Relaxed structures: R-3m GaGeTe(0001) on R-3m Tl2O(0001)

3 cells of GaGeTe(0001) on 4 of Tl2O(0001), with [1-100] along [1-210]; the film is strained by +0.1% and +0.1% in the plane and +0.2% along its normal. The learned potential PET-MAD placed the film on the substrate, for up to three pairs of terminations. DFT then relaxed up to 6 Å on each side of the interface, with the rest of the substrate held and the rest of the film rigid, and the same atoms of each slab alone.

The interface (12 Ga, 12 Ge, 16 O, 12 Te and 32 Tl atoms), relaxed in r2SCAN+rVV10:
84
Lattice="7.025 0 0 -3.5125 6.0838 0 0 0 60.48" pbc="T T F"
Tl 1.756 1.011 7.3
Tl 5.268 1.011 7.3
Tl 0 4.053 7.3
Tl 3.512 4.053 7.3
O 1.75 3.038 8.808
O 5.263 3.038 8.808
O -0.006 6.08 8.808
O 3.507 6.08 8.808
Tl 0 2.027 10.323
Tl 3.513 2.027 10.323
Tl -1.756 5.069 10.323
Tl 1.756 5.069 10.323
Tl 0 0 13.664
Tl 3.512 0 13.664
Tl -1.756 3.042 13.664
Tl 1.756 3.042 13.664
O 0 2.028 15.179
O 3.513 2.028 15.179
O -1.756 5.07 15.179
O 1.756 5.07 15.179
Tl 1.756 1.014 16.689
Tl 5.269 1.014 16.689
Tl 0 4.056 16.689
Tl 3.513 4.056 16.689
Tl 0 0 20.037
Tl 3.513 0 20.037
Tl -1.756 3.042 20.037
Tl 1.756 3.042 20.037
O 0 2.028 21.547
O 3.513 2.028 21.547
O -1.756 5.07 21.547
O 1.756 5.07 21.547
Tl 1.756 1.014 23.062
Tl 5.269 1.014 23.062
Tl 0 4.056 23.062
Tl 3.513 4.056 23.062
Tl 0.004 2.034 26.409
Tl 3.522 2.026 26.409
Tl -1.754 5.067 26.409
Tl 1.761 5.069 26.411
O 1.76 1.016 27.914
O 5.302 1.018 27.924
O 3.509 4.024 27.924
O -0.015 4.079 27.927
Tl 3.528 0.023 29.426
Tl -1.749 3.041 29.448
Tl 1.74 3.042 29.426
Tl -3.493 6.064 29.42
Te -0.52 0.944 33.223
Te 3.011 2.961 33.219
Te -0.519 4.977 33.218
Ga 1.83 0.933 34.471
Ga -1.684 2.962 34.495
Ga 1.828 4.988 34.472
Ge 1.829 0.932 36.903
Ge -1.684 2.961 36.917
Ge 1.829 4.988 36.903
Ge 4.171 0.934 37.702
Ge 0.658 2.962 37.702
Ge -2.854 4.99 37.702
Ga 4.172 0.935 40.129
Ga 0.659 2.963 40.129
Ga -2.853 4.991 40.129
Te -0.512 0.937 41.388
Te 3.001 2.965 41.388
Te -0.512 4.992 41.388
Te 4.172 0.934 44.971
Te 0.659 2.962 44.971
Te -2.853 4.99 44.971
Ga -0.511 0.934 46.23
Ga 3.001 2.962 46.23
Ga -0.511 4.99 46.23
Ge -0.512 0.933 48.656
Ge 3 2.961 48.656
Ge -0.512 4.989 48.656
Ge 1.83 0.934 49.466
Ge -1.683 2.962 49.466
Ge 1.83 4.99 49.466
Ga 1.834 0.935 51.89
Ga -1.678 2.963 51.89
Ga 1.834 4.991 51.89
Te 4.177 0.937 53.144
Te 0.664 2.965 53.144
Te -2.848 4.993 53.144

The strained slab of R-3m GaGeTe(0001) alone (12 Ga, 12 Ge and 12 Te atoms), relaxed in r2SCAN+rVV10:
36
Lattice="7.025 0 0 -3.5125 6.0838 0 0 0 33.6" pbc="T T F"
Te -0.511 0.931 6.846
Te 3.002 2.959 6.846
Te -0.511 4.987 6.846
Ga 1.831 0.931 8.102
Ga -1.681 2.959 8.102
Ga 1.831 4.987 8.102
Ge 1.831 0.931 10.528
Ge -1.682 2.959 10.528
Ge 1.83 4.987 10.528
Ge 4.173 0.932 11.325
Ge 0.66 2.96 11.325
Ge -2.852 4.988 11.325
Ga 4.174 0.933 13.751
Ga 0.661 2.961 13.751
Ga -2.851 4.989 13.751
Te -0.51 0.935 15.01
Te 3.003 2.963 15.01
Te -0.51 4.991 15.01
Te 4.174 0.932 18.593
Te 0.661 2.96 18.593
Te -2.851 4.988 18.593
Ga -0.51 0.932 19.852
Ga 3.003 2.96 19.852
Ga -0.51 4.988 19.852
Ge -0.51 0.932 22.278
Ge 3.002 2.96 22.278
Ge -0.51 4.988 22.278
Ge 1.832 0.933 23.088
Ge -1.681 2.961 23.088
Ge 1.832 4.989 23.088
Ga 1.836 0.934 25.512
Ga -1.677 2.961 25.512
Ga 1.836 4.989 25.512
Te 4.179 0.935 26.766
Te 0.666 2.963 26.766
Te -2.846 4.991 26.766

The interface (12 Ga, 12 Ge, 16 O, 12 Te and 32 Tl atoms), relaxed in r2SCAN+rVV10:
84
Lattice="7.025 0 0 -3.5125 6.0838 0 0 0 60.48" pbc="T T F"
Tl 1.757 1.016 7.215
Tl 5.27 1.016 7.215
Tl 0.001 4.058 7.215
Tl 3.513 4.058 7.215
O 3.508 0.001 8.721
O 7.02 0.001 8.721
O 1.752 3.043 8.721
O 5.264 3.043 8.721
Tl 0.001 2.033 10.238
Tl 3.514 2.033 10.238
Tl -1.755 5.074 10.238
Tl 1.757 5.074 10.238
Tl 1.756 1.014 13.67
Tl 5.269 1.014 13.67
Tl 0 4.056 13.67
Tl 3.513 4.056 13.67
O 0 0 15.18
O 3.512 0 15.18
O -1.756 3.042 15.18
O 1.756 3.042 15.18
Tl 0 2.028 16.695
Tl 3.513 2.028 16.695
Tl -1.756 5.07 16.695
Tl 1.756 5.07 16.695
Tl 0 0 20.031
Tl 3.512 0 20.031
Tl -1.756 3.042 20.031
Tl 1.756 3.042 20.031
O 0 2.028 21.546
O 3.513 2.028 21.546
O -1.756 5.07 21.546
O 1.756 5.07 21.546
Tl 1.756 1.014 23.056
Tl 5.269 1.014 23.056
Tl 0 4.056 23.056
Tl 3.513 4.056 23.056
Tl 3.509 0.007 26.489
Tl 7.017 0.003 26.486
Tl 1.758 3.047 26.486
Tl -1.761 3.053 26.486
O -0.004 2.033 27.988
O 3.539 2.041 28.001
O 1.741 5.048 28.001
O -1.782 5.099 27.999
Tl 1.764 1.042 29.501
Tl 5.279 1.002 29.503
Tl -0.027 4.061 29.5
Tl 3.509 4.064 29.526
Te 1.124 0.034 33.303
Te 4.636 2.083 33.302
Te 1.143 4.101 33.304
Ga 3.472 0.045 34.556
Ga -0.041 2.073 34.555
Ga 3.473 4.1 34.578
Ge 3.472 0.044 36.987
Ge -0.041 2.072 36.986
Ge 3.472 4.1 37
Ge 5.814 0.045 37.786
Ge 2.302 2.073 37.786
Ge -1.211 4.101 37.786
Ga 5.815 0.046 40.212
Ga 2.303 2.074 40.212
Ga -1.21 4.102 40.212
Te 1.132 0.048 41.471
Te 4.644 2.076 41.471
Te 1.132 4.104 41.471
Te 5.815 0.045 45.055
Te 2.303 2.073 45.055
Te -1.21 4.101 45.055
Ga 1.132 0.045 46.313
Ga 4.644 2.073 46.313
Ga 1.132 4.101 46.313
Ge 1.131 0.045 48.739
Ge 4.644 2.073 48.739
Ge 1.131 4.101 48.739
Ge 3.473 0.046 49.549
Ge -0.04 2.074 49.549
Ge 3.473 4.102 49.549
Ga 3.477 0.047 51.973
Ga -0.035 2.075 51.973
Ga 3.477 4.103 51.973
Te 5.82 0.048 53.227
Te 2.307 2.076 53.227
Te -1.205 4.104 53.227
